Relaxed crystal structures

Mg5CBi2 (P4/mmm), relaxed in r2SCAN+rVV10:
{"group": "P4/mmm", "cell": {"a": 6.553, "c": 4.288}, "sites": [["Mg", "1a", 0, 0, 0], ["Mg", "4k", 0.2346, 0.2346, 0.5], ["C", "1b", 0, 0, 0.5], ["Bi", "2f", 0, 0.5, 0]]}

Mg5CBi2 (I-4m2), relaxed in r2SCAN+rVV10:
{"group": "I-4m2", "cell": {"a": 4.382, "c": 18.401}, "sites": [["C", "2a", 0, 0, 0], ["Mg", "4f", 0, 0.5, 0.9948], ["Mg", "4e", 0, 0, 0.1178], ["Mg", "2c", 0, 0.5, 0.25], ["Bi", "4e", 0, 0, 0.3562]]}

Mg5CBi2 (P-3m1), relaxed in r2SCAN+rVV10:
{"group": "P-3m1", "cell": {"a": 4.819, "c": 79.15}, "sites": [["Mg", "2d", "1/3", "2/3", 0.0122], ["Bi", "2d", "2/3", "1/3", 0.0253], ["Mg", "2c", 0, 0, 0.0456], ["Bi", "2d", "1/3", "2/3", 0.066], ["Mg", "2d", "2/3", "1/3", 0.079], ["Mg", "2d", "1/3", "2/3", 0.1035], ["Bi", "2d", "2/3", "1/3", 0.1166], ["Mg", "2c", 0, 0, 0.1368], ["Bi", "2d", "1/3", "2/3", 0.1573], ["Mg", "2d", "2/3", "1/3", 0.1703], ["Mg", "2d", "1/3", "2/3", 0.1948], ["Bi", "2d", "2/3", "1/3", 0.208], ["Mg", "2c", 0, 0, 0.2279], ["Bi", "2d", "1/3", "2/3", 0.2487], ["Mg", "2d", "2/3", "1/3", 0.2615], ["Mg", "2d", "1/3", "2/3", 0.286], ["Bi", "2d", "2/3", "1/3", 0.2995], ["Mg", "2c", 0, 0, 0.3185], ["Bi", "2d", "1/3", "2/3", 0.3399], ["Mg", "2d", "2/3", "1/3", 0.3545], ["Mg", "2c", 0, 0, 0.3691], ["Mg", "2d", "1/3", "2/3", 0.3808], ["Mg", "2d", "2/3", "1/3", 0.3941], ["Mg", "2c", 0, 0, 0.4076], ["Mg", "2d", "1/3", "2/3", 0.4206], ["Mg", "2d", "2/3", "1/3", 0.4354], ["Mg", "2c", 0, 0, 0.4467], ["Mg", "2d", "1/3", "2/3", 0.4596], ["C", "2d", "1/3", "2/3", 0.4999], ["C", "6i", 0.1665, 0.8335, 0.5]]}

Mg5CBi2 (C2/m), relaxed in r2SCAN+rVV10:
{"group": "C2/m", "cell": {"a": 17.477, "b": 4.495, "c": 14.158, "beta": 136.63}, "sites": [["C", "4i", 0.9692, 0, 0.8524], ["Mg", "4i", 0.4767, 0, 0.8547], ["Mg", "4i", 0.1103, 0, 0.0799], ["Mg", "4i", 0.0667, 0, 0.8095], ["Mg", "4i", 0.8302, 0, 0.631], ["Mg", "4i", 0.6269, 0, 0.6626], ["Bi", "4i", 0.4137, 0, 0.5791], ["Bi", "4i", 0.747, 0, 0.1463]]}

Mg5CBi2 (Cmc21), relaxed in r2SCAN+rVV10:
{"group": "Cmc2_1", "cell": {"a": 4.443, "b": 22.545, "c": 14.019}, "sites": [["C", "4a", 0, -0.0162, 0], ["C", "4a", 0, 0.116, 0.2268], ["Mg", "4a", 0.5, -0.019, 0.0051], ["Mg", "4a", 0.5, 0.1148, 0.2302], ["Mg", "4a", 0, 0.036, 0.136], ["Mg", "4a", 0, 0.0682, 0.3653], ["Mg", "4a", 0, 0.1711, 0.1028], ["Mg", "4a", 0, 0.1981, 0.3077], ["Mg", "4a", 0, 0.0616, 0.908], ["Mg", "4a", 0, 0.096, 0.5956], ["Mg", "4a", 0.5, 0.1545, 0.7755], ["Mg", "4a", 0.5, 0.2671, 0.0188], ["Bi", "4a", 0.5, 0.0289, 0.7444], ["Bi", "4a", 0.5, 0.1408, 0.98], ["Bi", "4a", 0.5, 0.1583, 0.4567], ["Bi", "4a", 0.5, 0.2742, 0.2193]]}

Mg5CBi2 (C2/m), relaxed in r2SCAN+rVV10:
{"group": "C2/m", "cell": {"a": 22.062, "b": 4.495, "c": 6.77, "beta": 96.35}, "sites": [["Mg", "2a", 0, 0, 0], ["Mg", "2c", 0, 0, 0.5], ["C", "4i", 0.066, 0, 0.2733], ["Mg", "4i", 0.1399, 0, 0.5223], ["Mg", "4i", 0.135, 0, 0.0686], ["Mg", "4i", 0.5647, 0, 0.2821], ["Mg", "4i", 0.7142, 0, 0.8464], ["Bi", "4i", 0.5823, 0, 0.7678], ["Bi", "4i", 0.719, 0, 0.2862]]}

Mg5CBi2 (Pnma), relaxed in r2SCAN+rVV10:
{"group": "Pnma", "cell": {"a": 6.783, "b": 4.494, "c": 21.921}, "sites": [["Mg", "4c", 0.6136, 0.25, 0.2551], ["C", "4c", 0.8491, 0.25, 0.1843], ["Mg", "4c", 0.0606, 0.25, 0.1075], ["Mg", "4c", 0.6114, 0.25, 0.1179], ["Mg", "4c", 0.8529, 0.75, 0.1857], ["Mg", "4c", 0.3595, 0.75, 0.0352], ["Bi", "4c", 0.3325, 0.75, 0.167], ["Bi", "4c", 0.796, 0.75, 0.0318]]}

Mg5CBi2 (Pnma), relaxed in r2SCAN+rVV10:
{"group": "Pnma", "cell": {"a": 8.858, "b": 4.427, "c": 17.937}, "sites": [["C", "4c", 0.1243, 0.25, 0.2552], ["Mg", "4c", 0.1257, 0.75, 0.2519], ["Mg", "4c", 0.3751, 0.25, 0.2547], ["Mg", "4c", 0.148, 0.25, 0.135], ["Mg", "4c", 0.5976, 0.25, 0.1242], ["Mg", "4c", 0.1367, 0.75, 0.0007], ["Bi", "4c", 0.3757, 0.75, 0.1061], ["Bi", "4c", 0.873, 0.75, 0.1061]]}

Mg5CBi2 (Pnma), relaxed in r2SCAN+rVV10:
{"group": "Pnma", "cell": {"a": 8.271, "b": 6.413, "c": 12.802}, "sites": [["Mg", "4a", 0, 0, 0], ["C", "4c", 0.1613, 0.25, 0.0604], ["Mg", "8d", 0.3266, 0.006, 0.1129], ["Mg", "4c", 0.2864, 0.25, 0.9087], ["Mg", "4c", 0.017, 0.25, 0.1991], ["Bi", "4c", 0.3373, 0.75, 0.9145], ["Bi", "4c", 1.0079, 0.75, 0.2231]]}

Mg5CBi2 (C2/m), relaxed in r2SCAN+rVV10:
{"group": "C2/m", "cell": {"a": 15.545, "b": 6.509, "c": 8.178, "beta": 124.81}, "sites": [["Mg", "4e", 0.25, 0.25, 0], ["C", "4i", 0.3094, 0, 0.9074], ["Mg", "8j", 0.3626, 0.2392, 0.7977], ["Mg", "4i", 0.1532, 0, 0.6183], ["Mg", "4i", 0.4449, 0, 0.2165], ["Bi", "4i", 0.6654, 0, 0.5662], ["Bi", "4i", 0.9696, 0, 0.1977]]}

Mg5CBi2 (C2/c), relaxed in r2SCAN+rVV10:
{"group": "C2/c", "cell": {"a": 13.541, "b": 6.428, "c": 8.977, "beta": 109.5}, "sites": [["Mg", "4e", 0, 0.0853, 0.25], ["Mg", "8f", 0.1246, 0.2321, 0.5851], ["Mg", "8f", 0.1305, 0.221, 0.0435], ["C", "4a", 0, 0, 0], ["Bi", "8f", 0.1647, 0.4702, 0.3327]]}
